Relaxed structures: Ia-3d Gd3Ga5O12(110) on F-43m SiC(110)

1 cell of Gd3Ga5O12(110) on 8 of SiC(110), with [1-1-1] along [1-1-2]; the film is strained by −0.1% and −0.1% in the plane and +0.2% along its normal. The learned potential PET-MAD placed the film on the substrate, for up to three pairs of terminations. DFT then relaxed up to 6 Å on each side of the interface, with the rest of the substrate held and the rest of the film rigid, and the same atoms of each slab alone.

The interface (96 C, 50 Ga, 30 Gd, 120 O and 96 Si atoms), relaxed in r2SCAN+rVV10:
392
Lattice="6.1523 8.7007 0 -6.1523 8.7007 0 0 0 53.76" pbc="T T F"
C -0.002 1.129 6.821
C -3.079 5.48 6.821
C -0.002 5.48 6.821
C 3.074 5.479 6.821
C -3.079 9.83 6.821
C -0.002 9.83 6.821
C 3.074 9.83 6.821
C -0.002 14.18 6.821
Si -1.542 6.303 7.058
Si 1.534 6.303 7.058
Si -4.618 10.653 7.058
Si -1.542 10.653 7.058
Si 1.534 10.653 7.058
Si 4.611 10.653 7.058
Si -1.542 15.003 7.058
Si 1.534 15.003 7.058
Si -0.001 0.003 8.29
C -1.54 3.291 8.328
C 1.536 3.291 8.328
Si -3.077 4.353 8.29
Si -0.001 4.353 8.29
Si 3.075 4.353 8.29
C -4.616 7.641 8.328
C -1.54 7.641 8.328
C 1.536 7.641 8.328
C 4.612 7.641 8.328
Si -3.077 8.703 8.29
Si -0.001 8.703 8.29
Si 3.075 8.703 8.29
C -1.54 11.992 8.328
C 1.536 11.992 8.328
Si -0.001 13.054 8.29
C -0.002 1.085 9.872
Si 1.537 2.173 9.898
C -3.078 5.435 9.872
C -0.002 5.435 9.872
C 3.075 5.435 9.872
Si -1.539 6.523 9.898
Si 1.537 6.523 9.898
Si 4.613 6.523 9.898
C -3.078 9.785 9.872
C -0.002 9.785 9.872
C 3.075 9.785 9.872
Si -1.539 10.874 9.898
Si 1.537 10.874 9.898
Si 4.613 10.874 9.898
C -0.002 14.136 9.872
Si 1.537 15.224 9.898
Si -0.001 0.003 11.413
C -1.54 3.267 11.417
C 1.536 3.267 11.417
Si -3.077 4.353 11.413
Si -0.001 4.353 11.413
Si 3.075 4.353 11.413
C -4.616 7.617 11.417
C -1.54 7.617 11.417
C 1.537 7.617 11.417
C 4.613 7.617 11.417
Si -3.077 8.703 11.413
Si -0.001 8.703 11.413
Si 3.075 8.703 11.413
C -1.54 11.967 11.417
C 1.536 11.967 11.417
Si -0.001 13.053 11.413
C 0 1.088 12.951
Si -1.538 2.175 12.951
Si 1.538 2.175 12.951
C -3.076 5.438 12.951
C 0 5.438 12.951
C 3.076 5.438 12.951
Si -4.614 6.526 12.951
Si -1.538 6.526 12.951
Si 1.538 6.526 12.951
Si 4.614 6.526 12.951
C -3.076 9.788 12.951
C 0 9.788 12.951
C 3.076 9.788 12.951
Si -1.538 10.876 12.951
Si 1.538 10.876 12.951
C 0 14.139 12.951
Si 0 0 14.489
C -1.538 3.263 14.489
C 1.538 3.263 14.489
Si -3.076 4.35 14.489
Si 0 4.35 14.489
Si 3.076 4.35 14.489
C -4.614 7.613 14.489
C -1.538 7.613 14.489
C 1.538 7.613 14.489
C 4.614 7.613 14.489
Si -3.076 8.701 14.489
Si 0 8.701 14.489
Si 3.076 8.701 14.489
C -1.538 11.963 14.489
C 1.538 11.963 14.489
Si 0 13.051 14.489
C 0 1.088 16.027
Si -1.538 2.175 16.027
Si 1.538 2.175 16.027
C -3.076 5.438 16.027
C 0 5.438 16.027
C 3.076 5.438 16.027
Si -4.614 6.526 16.027
Si -1.538 6.526 16.027
Si 1.538 6.526 16.027
Si 4.614 6.526 16.027
C -3.076 9.788 16.027
C 0 9.788 16.027
C 3.076 9.788 16.027
Si -1.538 10.876 16.027
Si 1.538 10.876 16.027
C 0 14.139 16.027
Si 0 0 17.566
C -1.538 3.263 17.566
C 1.538 3.263 17.566
Si -3.076 4.35 17.566
Si 0 4.35 17.566
Si 3.076 4.35 17.566
C -4.614 7.613 17.566
C -1.538 7.613 17.566
C 1.538 7.613 17.566
C 4.614 7.613 17.566
Si -3.076 8.701 17.566
Si 0 8.701 17.566
Si 3.076 8.701 17.566
C -1.538 11.963 17.566
C 1.538 11.963 17.566
Si 0 13.051 17.566
C -0.004 1.094 19.091
Si 1.542 2.18 19.102
C -3.075 5.442 19.078
C -0.004 5.431 19.104
C 3.076 5.433 19.111
Si -1.535 6.528 19.085
Si 1.537 6.518 19.105
Si 4.609 6.522 19.118
C -3.077 9.796 19.098
C 0.005 9.797 19.104
C 3.072 9.782 19.126
Si -1.536 10.882 19.117
Si 1.537 10.882 19.126
Si 4.608 10.874 19.11
C -0.002 14.133 19.12
Si 1.535 15.222 19.092
C -1.55 3.247 20.645
C 1.546 3.256 20.631
Si 0.005 4.332 20.644
C -4.625 7.613 20.61
C -1.527 7.643 20.585
C 1.534 7.601 20.637
Si -3.079 8.709 20.631
Si 0.016 8.718 20.648
Si 6.135 8.684 20.598
Si 3.075 13.046 20.598
C 4.599 7.596 20.667
Si 3.063 8.69 20.692
C -1.533 11.964 20.67
C 1.542 11.962 20.67
Si -3.073 13.049 20.661
Si -0.002 13.055 20.69
C -0.019 1.122 22.132
C -3.056 5.498 22.066
Si -1.508 6.547 22.079
Si 1.526 15.217 22.149
Si 1.535 2.177 22.193
C -0.002 5.445 22.181
C 3.083 5.42 22.234
Si 1.554 6.505 22.199
C -3.064 9.804 22.18
C 0.024 9.811 22.2
Si -1.522 10.867 22.215
Si 4.569 10.861 22.232
Si 4.603 6.526 22.27
C 3.036 9.759 22.26
Si 1.539 10.919 22.301
C -0.019 14.139 22.259
Si 0.015 17.219 23.386
Si -3.061 4.392 23.51
Si -0.063 4.225 23.623
C -1.493 7.641 23.554
C -4.593 7.666 23.593
C 1.578 7.754 23.568
Si -3.053 8.641 23.636
C -1.609 3.239 23.704
C 1.443 3.211 23.675
C 4.641 7.717 23.742
Si 0.025 8.7 23.731
Si -3.131 12.902 23.695
C -1.513 11.901 23.796
C 1.579 12.081 23.763
Si 0.012 13.029 23.84
Si 3.107 8.684 23.959
O -2.998 5.397 24.913
Ga -1.371 6.434 25.024
O -0.254 4.92 25.143
O -2.939 9.304 25.165
O -0.006 9.482 25.171
O -0.073 13.952 25.242
O 2.983 9.563 25.387
Ga -1.479 10.59 25.355
Gd -4.687 6.89 25.824
Gd 0.268 2.403 25.937
Gd 2.867 11.941 25.949
Ga 2.898 4.457 25.969
O -3.828 11.43 26.515
O 1.636 5.598 26.637
O -5.247 9.034 26.621
O -0.874 6.964 26.658
O 1.728 13.576 27.035
Ga -3.429 9.621 27.126
Ga -0.185 13.695 27.206
Ga -0.124 5.337 27.296
Ga 3.167 9.238 27.257
O -1.554 10.259 27.265
O -1.98 13.301 27.405
O 4.16 7.706 27.459
O 4.802 10.203 27.508
O -1.981 4.724 27.738
O 0.179 3.534 27.948
O -3.158 7.755 27.873
O 2.348 10.972 27.906
O 0.242 15.369 27.905
Ga 5.802 8.477 27.964
Gd -0.257 8.507 28.076
Ga -3.334 5.893 28.201
Gd 2.743 6.206 28.339
O 1.984 8.469 28.609
O 0.452 6.31 28.822
O -3.748 10.232 28.952
O 0.043 12.9 28.97
Gd -1.779 2.977 29.236
Ga 1.274 2.952 29.288
Gd -1.842 11.641 29.272
Ga 1.261 11.566 29.284
O 2.463 4.28 29.7
O 0.025 10.28 29.679
O -5.909 8.485 29.79
O -3.982 6.126 29.904
O -1.083 7.984 30.267
Gd -3.438 8.368 30.271
Ga 2.766 8.407 30.334
Gd -0.214 14.936 30.28
Ga -0.362 6.295 30.423
O 3.52 6.727 30.441
O 0.033 2.557 30.596
O 2.441 12.056 30.596
O -1.535 4.904 30.696
O 4.008 9.71 30.693
O -2.14 10.196 31.188
O -1.541 13.123 31.189
Ga -0.303 0.78 31.421
Ga -3.378 5.131 31.421
Ga 2.774 5.132 31.42
Ga -0.302 9.483 31.422
O 0.937 5.845 31.654
O 1.536 8.773 31.654
O -4.611 9.253 32.146
O 0.931 14.06 32.147
O -3.044 6.906 32.247
O -0.636 16.406 32.247
O 2.095 3.585 32.474
Gd -0.304 4.045 32.512
Ga -3.375 10.572 32.511
Gd 2.775 10.57 32.512
O 0.377 11.03 32.475
Ga -0.306 12.744 32.512
O -0.995 1.837 32.973
O -2.682 4.075 32.974
O 3.112 5.945 33.208
O -0.641 8.672 33.208
Gd -4.916 7.307 33.608
Ga -1.841 7.314 33.597
Gd 1.236 7.307 33.607
Ga 4.312 7.301 33.598
O -0.646 5.967 34.005
O 3.119 8.65 34.006
O -2.721 10.545 34.239
O -0.963 12.77 34.24
Ga -0.298 1.866 34.689
O 0.379 3.589 34.723
Gd 2.773 4.047 34.695
Gd -0.298 10.569 34.695
O 2.095 11.026 34.723
Ga 2.771 12.749 34.689
O -3.021 7.693 34.966
O -0.66 15.623 34.966
O -5.216 9.231 35.056
O 1.534 14.082 35.057
O 1.547 5.865 35.552
O 0.925 8.75 35.552
Ga -0.301 5.132 35.786
Ga -3.378 9.483 35.786
Ga 2.774 9.482 35.787
Ga -0.302 13.833 35.787
O -2.151 4.4 36.02
O 4.624 10.218 36.021
O -1.541 9.734 36.515
O -2.14 13.581 36.517
O -3.736 11.272 36.608
O 0.055 12.043 36.607
O -0.982 6.676 36.849
O 3.455 7.939 36.849
Gd -3.376 6.219 36.877
Ga 2.779 6.216 36.883
Ga -0.306 8.399 36.883
Gd 5.848 8.398 36.877
O -4.038 8.42 37.333
O 0.357 14.895 37.333
O 0.043 4.3 37.568
O 2.43 10.315 37.567
Gd -1.841 2.957 37.965
Ga 1.236 2.951 37.976
Gd -1.84 11.657 37.964
Ga 1.236 11.663 37.975
O 0.035 1.595 38.366
O 2.436 13.02 38.364
O 2.082 6.189 38.599
O 0.393 8.425 38.599
Gd -0.3 6.219 39.06
O -2.699 6.678 39.097
O 5.17 7.936 39.099
Ga -3.382 8.392 39.062
Gd 2.773 8.394 39.06
Ga -0.298 14.922 39.06
O 0.033 11.258 39.326
O -3.712 12.056 39.327
O -2.145 9.71 39.424
O -1.535 13.604 39.426
O -1.541 4.422 39.92
O 4.013 10.196 39.918
Ga -0.302 0.783 40.152
Ga -3.378 5.132 40.151
Ga 2.774 5.131 40.152
Ga -0.303 9.481 40.151
O -4.616 8.773 40.384
O 0.937 14.546 40.385
O 0.931 5.359 40.877
O 1.542 9.253 40.877
O 3.108 6.906 40.978
O -0.636 7.705 40.977
O 0.382 2.347 41.235
Gd -3.372 10.59 41.221
O 2.094 12.274 41.228
Ga -0.322 4.067 41.261
Ga 2.792 10.555 41.274
Gd -0.321 12.743 41.269
O -0.996 10.551 41.662
O -2.689 12.751 41.693
O -3.042 5.933 41.899
O 5.53 8.666 41.948
Gd -4.933 7.283 42.228
Ga -1.829 7.257 42.297
Gd 1.234 7.307 42.328
Ga 4.339 7.283 42.282
O -3.069 8.589 42.634
O -0.617 14.652 42.716
O -1.036 4.117 42.957
O 3.462 10.56 43.008
Gd -0.227 1.966 43.432
Ga -0.339 10.521 43.389
Gd 2.728 12.776 43.388
O -3.984 10.995 43.471
O 0.362 12.25 43.47
Ga -3.299 12.734 43.461
O 3.163 7.718 43.612
O 1.584 5.373 43.686
O -0.682 6.896 43.673
O 0.927 9.229 43.736
O 1.556 14.684 44.129
O -5.174 8.828 44.329
Ga -3.236 9.369 44.37
Ga 2.725 9.466 44.511
Ga -0.184 5.197 44.559
O -1.529 10.001 44.647
Ga -0.342 13.835 44.636
O -2.155 13.258 44.76
O -0.086 3.384 45.239
Ga 5.74 8.274 45.323
O 4.693 9.751 45.331
O -2.258 4.971 45.381
Ga -3.38 6.399 45.392
O 2.473 11.276 45.367
Gd 2.708 6.378 45.468
O -2.801 8.028 45.736
Gd -0.129 8.387 45.709
O -1.054 15.405 45.653
O 2.179 8.394 45.929
O 0.5 6.21 46.002
O 0.585 13.275 46.195
Gd -1.783 3.026 46.303
Ga 0.806 11.538 46.3
O 0.151 10.112 47.006

The strained slab of Ia-3d Gd3Ga5O12(110) alone (50 Ga, 30 Gd and 120 O atoms), relaxed in r2SCAN+rVV10:
200
Lattice="6.1523 8.7007 0 -6.1523 8.7007 0 0 0 35.84" pbc="T T F"
O -3.222 5.857 6.659
Ga -1.979 6.947 7.369
Gd -4.922 7.148 7.364
O -3.123 8.38 7.458
O 3.653 10.604 7.64
O -0.943 4.177 7.715
O -4.076 10.909 8.009
O 0.344 12.472 7.957
Gd 2.982 12.639 8.041
Gd -0.338 2.128 8.241
O -0.569 6.957 8.373
Ga -0.056 10.783 8.37
Ga 2.633 3.803 8.479
O 1.692 5.297 8.513
O 1.049 9.407 8.487
O -5.378 8.706 8.817
O 3.889 7.918 8.859
Ga 2.928 9.529 9.048
O 1.496 14.508 9.022
Ga -0.168 5.194 9.117
Ga -3.383 9.444 9.101
O -1.511 10.205 9.297
O -2.052 12.999 9.408
Ga -0.197 13.609 9.423
O -2.15 4.912 9.908
O 0.164 3.459 10.04
O 4.769 9.999 10.05
O 2.411 11.303 9.977
Ga 5.55 8.326 10.099
Gd 2.89 6.363 10.151
O -2.763 7.923 10.193
Gd -0.202 8.378 10.222
Ga -3.364 6.178 10.34
O -0.819 15.158 10.299
O 0.413 6.207 10.725
O 2.075 8.478 10.751
O -3.708 10.305 10.883
O 0.095 12.854 11.081
Ga 1.252 2.935 11.418
Gd -1.826 3.02 11.385
Ga 1.299 11.506 11.412
Gd -1.841 11.628 11.47
O 2.459 4.265 11.797
O 0.034 10.237 11.772
O -5.871 8.418 11.894
O -4.062 6.18 12.024
Ga -0.286 6.217 12.437
Gd -3.422 8.395 12.415
O 3.457 6.675 12.463
O -1.007 7.918 12.466
Ga 2.762 8.386 12.451
Gd -0.3 14.959 12.501
O 0.029 2.545 12.724
O 2.437 12.044 12.725
O -1.538 4.892 12.824
O 4.005 9.698 12.821
O -2.143 10.184 13.316
O -1.544 13.111 13.318
Ga -0.306 0.768 13.549
Ga -3.381 5.119 13.549
Ga 2.771 5.12 13.549
Ga -0.306 9.471 13.55
O 0.934 5.833 13.783
O 1.533 8.76 13.782
O -4.614 9.241 14.275
O 0.928 14.048 14.275
O -3.047 6.894 14.376
O -0.639 16.394 14.375
O 2.091 3.573 14.602
Gd -0.308 4.033 14.64
Ga -3.379 10.559 14.639
Gd 2.772 10.558 14.641
O 0.374 11.018 14.603
Ga -0.309 12.732 14.641
O -0.998 1.825 15.101
O -2.685 4.063 15.102
O 3.108 5.933 15.336
O -0.645 8.66 15.336
Gd -4.919 7.295 15.737
Ga -1.844 7.302 15.726
Gd 1.232 7.295 15.735
Ga 4.309 7.289 15.726
O -0.649 5.955 16.133
O 3.116 8.638 16.134
O -2.724 10.533 16.368
O -0.966 12.758 16.368
Ga -0.301 1.854 16.817
Gd 2.769 4.035 16.823
Gd -0.301 10.557 16.823
Ga 2.768 12.737 16.818
O 0.375 3.577 16.851
O 2.091 11.014 16.851
O -3.024 7.681 17.094
O -0.663 15.611 17.094
O -5.219 9.219 17.184
O 1.531 14.07 17.186
O 1.543 5.853 17.68
O 0.922 8.738 17.68
Ga -0.305 5.12 17.914
Ga -3.381 9.471 17.915
Ga 2.771 9.47 17.915
Ga -0.305 13.821 17.915
O -2.154 4.388 18.149
O 4.62 10.206 18.149
O -1.545 9.722 18.643
O -2.143 13.569 18.645
O -3.74 11.26 18.736
O 0.052 12.031 18.736
Gd -3.379 6.207 19.006
Ga 2.775 6.204 19.011
O -0.985 6.664 18.977
O 3.452 7.927 18.978
Ga -0.309 8.387 19.012
Gd 5.845 8.386 19.005
O -4.041 8.408 19.461
O 0.354 14.883 19.461
O 0.04 4.288 19.696
O 2.427 10.303 19.695
Gd -1.844 2.945 20.093
Ga 1.233 2.939 20.104
Gd -1.843 11.645 20.093
Ga 1.232 11.651 20.103
O 0.032 1.583 20.494
O 2.433 13.008 20.493
O 2.079 6.176 20.727
O 0.39 8.413 20.727
Gd -0.303 6.207 21.188
O -2.702 6.666 21.226
O 5.167 7.923 21.228
Ga -3.385 8.38 21.19
Gd 2.77 8.382 21.189
Ga -0.301 14.91 21.189
O 0.029 11.245 21.455
O -3.715 12.044 21.455
O -2.148 9.698 21.552
O -1.538 13.592 21.555
O -1.544 4.41 22.048
O 4.009 10.184 22.046
Ga -0.306 0.771 22.281
Ga -3.382 5.12 22.279
Ga 2.771 5.119 22.28
Ga -0.306 9.469 22.28
O -4.619 8.76 22.512
O 0.934 14.534 22.513
O 0.928 5.347 23.006
O 1.539 9.241 23.005
O 3.105 6.894 23.106
O -0.639 7.693 23.106
Gd -3.375 10.578 23.349
O 0.379 2.335 23.364
Ga -0.325 4.055 23.39
Ga 2.789 10.543 23.403
O 2.09 12.262 23.357
Gd -0.324 12.731 23.397
O -0.999 10.539 23.791
O -2.692 12.739 23.821
O -3.046 5.92 24.027
O 5.527 8.653 24.076
Ga -1.832 7.245 24.425
Gd -4.936 7.271 24.356
Ga 4.336 7.271 24.41
Gd 1.231 7.295 24.456
O -3.072 8.577 24.763
O -0.62 14.64 24.845
O -1.039 4.105 25.085
O 3.459 10.548 25.136
Ga -0.342 10.508 25.517
Gd 2.725 12.764 25.517
Gd -0.23 1.954 25.561
O -3.987 10.983 25.599
O 0.358 12.238 25.599
Ga -3.302 12.722 25.59
O 3.16 7.706 25.74
O 1.581 5.361 25.814
O -0.685 6.883 25.801
O 0.923 9.217 25.865
O 1.552 14.672 26.257
O -5.177 8.816 26.457
Ga -3.239 9.357 26.498
Ga 2.722 9.454 26.639
Ga -0.188 5.185 26.687
O -1.532 9.989 26.776
Ga -0.345 13.822 26.764
O -2.158 13.246 26.888
O -0.089 3.372 27.367
O -2.262 4.959 27.509
Ga -3.384 6.387 27.52
Ga 5.737 8.261 27.451
O 4.69 9.739 27.459
O 2.47 11.264 27.496
Gd 2.705 6.366 27.596
Gd -0.132 8.375 27.837
O -1.057 15.393 27.781
O -2.804 8.016 27.864
O 0.497 6.198 28.13
O 2.176 8.382 28.057
O 0.582 13.263 28.324
Gd -1.786 3.014 28.432
Ga 0.803 11.526 28.429
O 0.147 10.1 29.134
